Relaxed structures from a DFT study of atomic F adsorbed on AlN(0001), with OH on three in four of the top Al atoms and H2O on the rest

They can include metastable forms and reference structures, such as a clean host or a free molecule. Learned potentials proposed many of the starting structures, and made any amorphous part.

A slab (Al48FH24N48O12, net moment 1 μB), relaxed in r2SCAN+rVV10 with the first 57 atoms held:
133
Lattice="10.7517 0 0 -5.3759 9.3113 0 0 0 28" pbc="T T F"
H 1.787 0.009 5.001
H -0.886 1.552 5
H 1.787 3.095 5.001
H 7.163 3.113 5
H 4.49 4.656 5.001
H 1.786 6.216 5.001
H 7.163 6.199 5.001
H -0.886 7.76 5.001
H 1.787 9.302 5.001
N 7.169 0.002 6.023
N 4.48 1.552 6.023
N 9.854 1.552 6.022
N 1.793 3.105 6.023
N 7.169 3.102 6.023
N -0.896 4.656 6.023
N 4.478 4.656 6.023
N -3.583 6.209 6.023
N 1.793 6.206 6.023
N -0.898 7.76 6.023
N 4.48 7.759 6.023
N -3.583 9.31 6.023
Al 3.62 0.064 6.588
Al 0.896 1.552 6.617
Al 6.199 1.552 6.587
Al 3.621 3.04 6.587
Al -1.756 3.167 6.588
Al 0.823 4.655 6.587
Al 6.272 4.655 6.618
Al -1.755 6.144 6.587
Al 3.62 6.271 6.587
Al 0.896 7.76 6.617
Al 6.199 7.759 6.587
Al 3.621 9.248 6.588
N 3.584 0 8.482
N 8.96 0 8.482
N 0.896 1.552 8.482
N 6.272 1.552 8.482
N -1.792 3.104 8.482
N 3.584 3.104 8.482
N 0.896 4.656 8.482
N 6.272 4.656 8.482
N -1.792 6.207 8.482
N 3.584 6.207 8.482
N -4.48 7.759 8.482
N 0.896 7.759 8.482
Al 1.792 0 9.071
Al 7.168 0 9.071
Al -0.896 1.552 9.071
Al 4.48 1.552 9.071
Al 1.792 3.104 9.071
Al 7.168 3.104 9.071
Al -0.896 4.656 9.071
Al 4.48 4.656 9.071
Al -3.584 6.207 9.071
Al 1.792 6.207 9.071
Al -0.896 7.759 9.071
Al 4.48 7.759 9.071
N 1.785 0.008 10.947
N 9.847 1.553 10.947
N 7.163 3.109 10.945
N 4.483 4.652 10.947
N -3.581 6.202 10.95
N 4.485 7.756 10.937
N 4.483 1.549 10.952
N 1.792 3.111 10.955
N -0.886 4.659 10.957
N 1.785 6.214 10.977
N -0.895 7.755 10.957
N 1.792 9.299 10.958
Al 3.583 6.21 11.526
Al 0.883 1.565 11.551
Al 6.279 1.552 11.556
Al -1.796 3.118 11.572
Al 3.586 3.101 11.567
Al 0.894 4.655 11.611
Al 6.275 4.657 11.574
Al -1.79 6.198 11.587
Al 0.884 7.762 11.601
Al 6.273 7.754 11.556
Al -1.794 9.308 11.556
Al 3.593 9.298 11.558
N 3.561 0.003 13.435
N 6.287 1.54 13.435
N 0.862 1.57 13.42
N 3.598 3.085 13.447
N 8.942 3.118 13.438
N 3.846 6.197 13.394
N -4.456 7.77 13.427
N 3.598 9.275 13.434
N 0.901 4.63 13.505
N 6.289 4.654 13.451
N -1.798 6.199 13.467
N 0.846 7.806 13.499
Al 1.768 0.03 13.968
Al 7.192 0.008 14.017
Al 4.493 1.53 14.033
Al 9.82 1.559 14.019
Al 1.805 3.076 14.07
Al 7.163 3.093 14.077
Al 4.527 4.587 14.098
Al -3.585 6.218 14.056
Al -0.958 7.751 14.117
Al -0.933 4.651 14.21
Al 4.526 7.789 14.151
Al 1.419 6.226 14.326
F 0.033 6.159 15.402
O 2.617 6.671 15.5
O 7.491 0.014 15.848
O 1.563 0.174 15.792
O 4.542 1.313 15.787
O 9.541 1.445 15.765
O 1.785 2.807 15.807
O 6.85 3.028 15.807
O 4.355 4.701 15.835
O -3.515 6.421 15.814
O -1.352 4.167 15.89
H 3.241 6.044 15.925
O 4.925 8.016 15.876
O -1.275 8.182 15.906
H 8.342 0.642 15.987
H 1.549 1.148 16.038
H -4.719 8.993 16.001
H -1.204 2.342 16.148
H 2.389 8.419 16.115
H -1.183 9.207 16.054
H 5.33 1.694 16.205
H 5.428 7.255 16.211
H -2.128 7.822 16.222
H 2.558 3.128 16.285
H 7.605 3.341 16.319
H 5.085 4.305 16.326
H -3.115 5.668 16.264
H -0.849 4.652 16.549

A slab (Al48FH24N48O12, net moment 1 μB), relaxed in r2SCAN+rVV10 with the first 57 atoms held:
133
Lattice="10.7517 0 0 -5.3759 9.3113 0 0 0 28" pbc="T T F"
H 1.787 0.009 5.001
H -0.886 1.552 5
H 1.787 3.095 5.001
H 7.163 3.113 5
H 4.49 4.656 5.001
H 1.786 6.216 5.001
H 7.163 6.199 5.001
H -0.886 7.76 5.001
H 1.787 9.302 5.001
N 7.169 0.002 6.023
N 4.48 1.552 6.023
N 9.854 1.552 6.022
N 1.793 3.105 6.023
N 7.169 3.102 6.023
N -0.896 4.656 6.023
N 4.478 4.656 6.023
N -3.583 6.209 6.023
N 1.793 6.206 6.023
N -0.898 7.76 6.023
N 4.48 7.759 6.023
N -3.583 9.31 6.023
Al 3.62 0.064 6.588
Al 0.896 1.552 6.617
Al 6.199 1.552 6.587
Al 3.621 3.04 6.587
Al -1.756 3.167 6.588
Al 0.823 4.655 6.587
Al 6.272 4.655 6.618
Al -1.755 6.144 6.587
Al 3.62 6.271 6.587
Al 0.896 7.76 6.617
Al 6.199 7.759 6.587
Al 3.621 9.248 6.588
N 3.584 0 8.482
N 8.96 0 8.482
N 0.896 1.552 8.482
N 6.272 1.552 8.482
N -1.792 3.104 8.482
N 3.584 3.104 8.482
N 0.896 4.656 8.482
N 6.272 4.656 8.482
N -1.792 6.207 8.482
N 3.584 6.207 8.482
N -4.48 7.759 8.482
N 0.896 7.759 8.482
Al 1.792 0 9.071
Al 7.168 0 9.071
Al -0.896 1.552 9.071
Al 4.48 1.552 9.071
Al 1.792 3.104 9.071
Al 7.168 3.104 9.071
Al -0.896 4.656 9.071
Al 4.48 4.656 9.071
Al -3.584 6.207 9.071
Al 1.792 6.207 9.071
Al -0.896 7.759 9.071
Al 4.48 7.759 9.071
N 1.791 0.005 10.945
N 7.166 3.112 10.948
N 1.793 6.208 10.95
N -0.895 7.749 10.949
N 1.797 9.308 10.947
N -0.894 1.56 10.95
N 4.473 1.558 10.956
N 1.778 3.102 10.959
N -0.89 4.647 10.961
N 4.474 4.653 10.96
N -3.578 6.2 10.953
N 4.487 7.763 10.953
Al 6.275 1.555 11.537
Al -1.793 9.303 11.544
Al 8.973 0.013 11.565
Al 0.888 1.549 11.586
Al 3.557 3.106 11.583
Al 8.958 3.103 11.588
Al 0.895 4.659 11.6
Al 6.268 4.659 11.57
Al -1.782 6.187 11.591
Al 3.584 6.216 11.562
Al -4.467 7.758 11.558
Al 0.897 7.755 11.555
N 8.98 0.024 13.446
N 6.268 1.553 13.408
N 3.6 6.238 13.447
N -4.44 7.766 13.432
N 0.9 7.769 13.425
N -1.776 9.305 13.421
N 0.891 1.516 13.458
N 3.537 3.097 13.481
N 8.909 3.098 13.467
N 0.923 4.699 13.482
N 6.254 4.667 13.452
N -1.767 6.181 13.475
Al 7.169 0.017 14.034
Al 4.483 1.549 13.977
Al 1.823 0.005 14.06
Al 7.132 3.111 14.053
Al 4.469 4.667 14.065
Al -3.566 6.213 14.087
Al 1.814 6.254 14.08
Al -0.885 7.762 14.061
Al 4.533 7.785 14.06
Al 1.689 3.112 14.232
Al -0.838 1.678 14.286
Al -0.852 4.6 14.272
O 0.012 3.107 15.253
O 1.917 0.309 15.798
O 4.754 1.354 15.811
O 6.964 2.844 15.779
O 4.315 4.547 15.813
O 6.962 6.283 15.829
O 1.736 6.431 15.818
O 4.668 7.869 15.813
O -0.921 8.062 15.805
O 1.841 9.271 15.794
F -1.352 5.074 15.86
H 4.778 0.362 16.019
O 9.518 1.003 15.995
O 2.372 2.889 15.995
H 9.916 0.056 16.087
H 8.532 0.729 16.076
H 5.628 1.781 16.054
H 5.484 7.453 16.142
H 1.889 8.345 16.101
H 2.365 1.903 16.177
H -0.026 3.142 16.212
H 3.256 3.323 16.158
H 5.019 4.95 16.332
H 2.444 6.018 16.323
H -2.979 6.069 16.305
H -0.393 7.449 16.331
H -2.958 8.96 16.292
H 7.267 3.505 16.405

A slab (Al48FH24N48O12, net moment 1 μB), relaxed in r2SCAN+rVV10 with the first 57 atoms held:
133
Lattice="10.7517 0 0 -5.3759 9.3113 0 0 0 28" pbc="T T F"
H 1.787 0.009 5.001
H -0.886 1.552 5
H 1.787 3.095 5.001
H 7.163 3.113 5
H 4.49 4.656 5.001
H 1.786 6.216 5.001
H 7.163 6.199 5.001
H -0.886 7.76 5.001
H 1.787 9.302 5.001
N 7.169 0.002 6.023
N 4.48 1.552 6.023
N 9.854 1.552 6.022
N 1.793 3.105 6.023
N 7.169 3.102 6.023
N -0.896 4.656 6.023
N 4.478 4.656 6.023
N -3.583 6.209 6.023
N 1.793 6.206 6.023
N -0.898 7.76 6.023
N 4.48 7.759 6.023
N -3.583 9.31 6.023
Al 3.62 0.064 6.588
Al 0.896 1.552 6.617
Al 6.199 1.552 6.587
Al 3.621 3.04 6.587
Al -1.756 3.167 6.588
Al 0.823 4.655 6.587
Al 6.272 4.655 6.618
Al -1.755 6.144 6.587
Al 3.62 6.271 6.587
Al 0.896 7.76 6.617
Al 6.199 7.759 6.587
Al 3.621 9.248 6.588
N 3.584 0 8.482
N 8.96 0 8.482
N 0.896 1.552 8.482
N 6.272 1.552 8.482
N -1.792 3.104 8.482
N 3.584 3.104 8.482
N 0.896 4.656 8.482
N 6.272 4.656 8.482
N -1.792 6.207 8.482
N 3.584 6.207 8.482
N -4.48 7.759 8.482
N 0.896 7.759 8.482
Al 1.792 0 9.071
Al 7.168 0 9.071
Al -0.896 1.552 9.071
Al 4.48 1.552 9.071
Al 1.792 3.104 9.071
Al 7.168 3.104 9.071
Al -0.896 4.656 9.071
Al 4.48 4.656 9.071
Al -3.584 6.207 9.071
Al 1.792 6.207 9.071
Al -0.896 7.759 9.071
Al 4.48 7.759 9.071
N 1.777 0.01 10.95
N 7.162 3.104 10.94
N 4.49 4.641 10.932
N 4.487 7.762 10.931
N 4.48 1.548 10.952
N 9.848 1.544 10.953
N 1.791 3.117 10.96
N -0.886 4.661 10.967
N -3.578 6.209 10.961
N 1.788 6.217 10.965
N -0.899 7.756 10.963
N 1.794 9.295 10.959
Al 8.952 3.107 11.549
Al 3.592 6.207 11.486
Al 3.568 0 11.551
Al 6.28 1.544 11.553
Al 0.888 1.567 11.563
Al 3.586 3.103 11.562
Al 0.904 4.671 11.613
Al 6.278 4.658 11.564
Al -1.789 6.203 11.604
Al 0.886 7.759 11.606
Al 6.264 7.76 11.591
Al 3.589 9.287 11.578
N 3.923 6.153 13.308
N 3.539 0.029 13.427
N 6.276 1.533 13.429
N 0.861 1.596 13.436
N 8.932 3.087 13.413
N 6.308 4.646 13.434
N 3.598 3.087 13.451
N 0.907 4.679 13.511
N -1.779 6.198 13.516
N -4.477 7.774 13.466
N 0.833 7.793 13.489
N 3.592 9.263 13.471
Al 1.753 0.04 14.039
Al 4.486 1.536 13.984
Al 9.827 1.54 13.98
Al 7.154 3.085 14.049
Al 1.802 3.108 14.093
Al -0.927 4.601 14.124
Al 4.552 4.575 14.074
Al 7.16 6.209 14.073
Al -0.97 7.812 14.089
Al 1.794 9.309 14.087
Al 4.448 7.728 14.203
Al 1.436 6.27 14.371
O 2.866 6.902 15.233
O 1.584 0.154 15.791
O 7.299 0.178 15.843
O 4.614 1.357 15.814
O 9.554 1.597 15.799
O 1.819 2.946 15.828
O 6.838 3.023 15.773
O -1.127 4.097 15.819
O 4.298 4.79 15.801
F 0.466 6.114 15.785
H 3.34 6.232 15.786
O 7.045 6.166 15.84
O -1.095 8.179 15.826
H 4.504 0.337 16.021
H 8.675 1.166 16.029
H -1.209 2.611 16.019
O 5.065 7.924 15.975
H -4.96 8.693 16.036
H 1.614 1.073 16.12
H 5.483 1.686 16.137
H 5.674 7.145 16.134
H 2.571 3.341 16.281
H 7.237 3.742 16.277
H -3.018 6.666 16.294
H 2.187 8.669 16.274
H -0.512 4.522 16.424
H 5.028 4.541 16.374
H -0.524 7.623 16.366

A slab (Al48FH24N48O12, net moment 1 μB), relaxed in r2SCAN+rVV10 with the first 57 atoms held:
133
Lattice="10.7517 0 0 -5.3759 9.3113 0 0 0 28" pbc="T T F"
H 1.787 0.009 5.001
H -0.886 1.552 5
H 1.787 3.095 5.001
H 7.163 3.113 5
H 4.49 4.656 5.001
H 1.786 6.216 5.001
H 7.163 6.199 5.001
H -0.886 7.76 5.001
H 1.787 9.302 5.001
N 7.169 0.002 6.023
N 4.48 1.552 6.023
N 9.854 1.552 6.022
N 1.793 3.105 6.023
N 7.169 3.102 6.023
N -0.896 4.656 6.023
N 4.478 4.656 6.023
N -3.583 6.209 6.023
N 1.793 6.206 6.023
N -0.898 7.76 6.023
N 4.48 7.759 6.023
N -3.583 9.31 6.023
Al 3.62 0.064 6.588
Al 0.896 1.552 6.617
Al 6.199 1.552 6.587
Al 3.621 3.04 6.587
Al -1.756 3.167 6.588
Al 0.823 4.655 6.587
Al 6.272 4.655 6.618
Al -1.755 6.144 6.587
Al 3.62 6.271 6.587
Al 0.896 7.76 6.617
Al 6.199 7.759 6.587
Al 3.621 9.248 6.588
N 3.584 0 8.482
N 8.96 0 8.482
N 0.896 1.552 8.482
N 6.272 1.552 8.482
N -1.792 3.104 8.482
N 3.584 3.104 8.482
N 0.896 4.656 8.482
N 6.272 4.656 8.482
N -1.792 6.207 8.482
N 3.584 6.207 8.482
N -4.48 7.759 8.482
N 0.896 7.759 8.482
Al 1.792 0 9.071
Al 7.168 0 9.071
Al -0.896 1.552 9.071
Al 4.48 1.552 9.071
Al 1.792 3.104 9.071
Al 7.168 3.104 9.071
Al -0.896 4.656 9.071
Al 4.48 4.656 9.071
Al -3.584 6.207 9.071
Al 1.792 6.207 9.071
Al -0.896 7.759 9.071
Al 4.48 7.759 9.071
N 9.851 1.55 10.94
N -0.879 4.663 10.942
N -0.897 7.763 10.949
N 1.787 0.003 10.951
N 4.485 1.551 10.954
N 1.793 3.101 10.951
N 7.156 3.109 10.954
N 4.483 4.656 10.96
N 1.795 6.212 10.962
N 7.166 6.196 10.956
N 4.482 7.758 10.953
N 1.787 9.306 10.957
Al -1.79 3.118 11.523
Al 3.583 0.004 11.566
Al 6.271 1.549 11.575
Al 0.888 1.557 11.554
Al 3.587 3.099 11.578
Al 0.908 4.654 11.582
Al 6.264 4.655 11.595
Al -1.786 6.206 11.561
Al 3.591 6.209 11.585
Al 0.886 7.756 11.579
Al 6.274 7.753 11.561
Al 3.582 9.306 11.557
N 3.563 0.008 13.443
N 8.953 0.003 13.442
N 0.859 1.55 13.428
N -1.786 3.132 13.374
N 3.587 3.086 13.449
N -1.78 6.196 13.43
N -4.466 7.748 13.441
N 6.29 1.543 13.473
N 0.924 4.648 13.476
N 6.266 4.646 13.504
N 3.602 6.219 13.47
N 0.872 7.759 13.463
Al 1.778 0.002 13.996
Al 9.813 1.579 13.979
Al 7.203 3.091 14.016
Al -0.883 4.653 14.045
Al 1.789 9.29 14.031
Al 4.477 1.538 14.1
Al 1.8 3.071 14.076
Al 4.453 4.633 14.111
Al -3.56 6.202 14.053
Al 1.802 6.213 14.066
Al -0.931 7.757 14.076
Al 4.497 7.773 14.08
O 1.522 0.141 15.815
O 4.504 1.252 15.808
O 9.525 1.731 15.77
O 1.775 2.708 15.801
O 7.476 2.954 15.808
O -0.981 4.425 15.788
O 4.217 4.486 15.825
O -3.431 6.228 15.822
O 1.793 6.437 15.821
O -1.153 7.653 15.803
O 4.621 8.082 15.809
O 1.94 8.961 15.845
H 1.858 7.928 16.003
H 1.586 1.133 16.05
H -0.915 2.609 16.096
H 8.099 3.652 16.12
H -2.624 6.735 16.09
H -4.743 9.046 16.051
H 2.814 9.207 16.205
H 2.521 3.082 16.289
H 2.462 5.925 16.293
H -1.075 8.506 16.255
H 4.952 1.864 16.397
H -0.569 5.089 16.35
H 4.71 4.987 16.496
H 4.834 7.388 16.462
H 6.439 6.195 16.716
F 5.597 6.173 17.401

A slab (Al48H24N48O12), relaxed in r2SCAN+rVV10 with the first 57 atoms held:
132
Lattice="10.7517 0 0 -5.3759 9.3113 0 0 0 28" pbc="T T F"
H 1.787 0.009 5.001
H -0.886 1.552 5
H 1.787 3.095 5.001
H 7.163 3.113 5
H 4.49 4.656 5.001
H 1.786 6.216 5.001
H 7.163 6.199 5.001
H -0.886 7.76 5.001
H 1.787 9.302 5.001
N 7.169 0.002 6.023
N 4.48 1.552 6.023
N 9.854 1.552 6.022
N 1.793 3.105 6.023
N 7.169 3.102 6.023
N -0.896 4.656 6.023
N 4.478 4.656 6.023
N -3.583 6.209 6.023
N 1.793 6.206 6.023
N -0.898 7.76 6.023
N 4.48 7.759 6.023
N -3.583 9.31 6.023
Al 3.62 0.064 6.588
Al 0.896 1.552 6.617
Al 6.199 1.552 6.587
Al 3.621 3.04 6.587
Al -1.756 3.167 6.588
Al 0.823 4.655 6.587
Al 6.272 4.655 6.618
Al -1.755 6.144 6.587
Al 3.62 6.271 6.587
Al 0.896 7.76 6.617
Al 6.199 7.759 6.587
Al 3.621 9.248 6.588
N 3.584 0 8.482
N 8.96 0 8.482
N 0.896 1.552 8.482
N 6.272 1.552 8.482
N -1.792 3.104 8.482
N 3.584 3.104 8.482
N 0.896 4.656 8.482
N 6.272 4.656 8.482
N -1.792 6.207 8.482
N 3.584 6.207 8.482
N -4.48 7.759 8.482
N 0.896 7.759 8.482
Al 1.792 0 9.071
Al 7.168 0 9.071
Al -0.896 1.552 9.071
Al 4.48 1.552 9.071
Al 1.792 3.104 9.071
Al 7.168 3.104 9.071
Al -0.896 4.656 9.071
Al 4.48 4.656 9.071
Al -3.584 6.207 9.071
Al 1.792 6.207 9.071
Al -0.896 7.759 9.071
Al 4.48 7.759 9.071
N -0.897 1.56 10.949
N 7.163 3.107 10.947
N 4.479 4.652 10.949
N -3.573 6.198 10.947
N 1.786 6.209 10.948
N 4.487 7.753 10.947
N 1.794 9.306 10.95
N 1.784 0.011 10.952
N 4.477 1.55 10.963
N 1.794 3.104 10.96
N -0.891 4.656 10.959
N -0.902 7.763 10.957
Al 8.973 -0.001 11.54
Al 6.276 1.554 11.549
Al -4.464 7.75 11.55
Al 3.569 -0.001 11.574
Al 0.887 1.562 11.585
Al 3.583 3.107 11.58
Al 8.953 3.113 11.576
Al 0.898 4.656 11.589
Al 6.27 4.658 11.571
Al -1.784 6.202 11.591
Al 3.579 6.203 11.551
Al 0.888 7.755 11.56
N 6.279 1.532 13.433
N 6.259 4.657 13.437
N 3.579 6.212 13.426
N -4.457 7.737 13.417
N 0.886 7.768 13.434
N 3.604 9.292 13.418
N 3.549 0.009 13.472
N 0.865 1.57 13.464
N 3.601 3.101 13.479
N 8.93 3.115 13.453
N 0.918 4.665 13.475
N -1.768 6.207 13.481
Al 4.484 1.54 13.996
Al 4.505 7.742 13.959
Al 1.81 9.298 13.965
Al 9.819 1.562 14.066
Al 1.792 3.099 14.099
Al 7.139 3.108 14.067
Al -0.885 4.641 14.116
Al 4.482 4.678 14.068
Al -3.568 6.181 14.079
Al 1.795 6.232 14.061
Al -0.901 7.772 14.071
Al -3.633 9.31 14.063
O 4.673 1.332 15.83
O 9.476 1.387 15.793
O 1.779 2.969 15.841
O 6.794 2.969 15.794
O -0.847 4.475 15.848
O 4.339 4.922 15.815
O 7.127 5.998 15.811
O 1.856 6.573 15.799
O 4.719 7.729 15.803
O -0.835 8.063 15.814
O -3.958 9.18 15.795
O 2.017 9.222 15.801
H 4.682 0.331 16.048
H 8.246 0.453 16.016
H 5.579 8.295 15.991
H 5.504 1.79 16.128
H 4.864 6.8 16.096
H 2.09 8.255 16.055
H 0.016 4.253 16.217
H 1.371 0.716 16.258
H 9.448 2.23 16.265
H 2.542 3.326 16.304
H 7.128 3.718 16.305
H 5.044 4.51 16.325
H 2.481 6.022 16.287
H -2.941 6.438 16.323
H -0.258 7.478 16.319
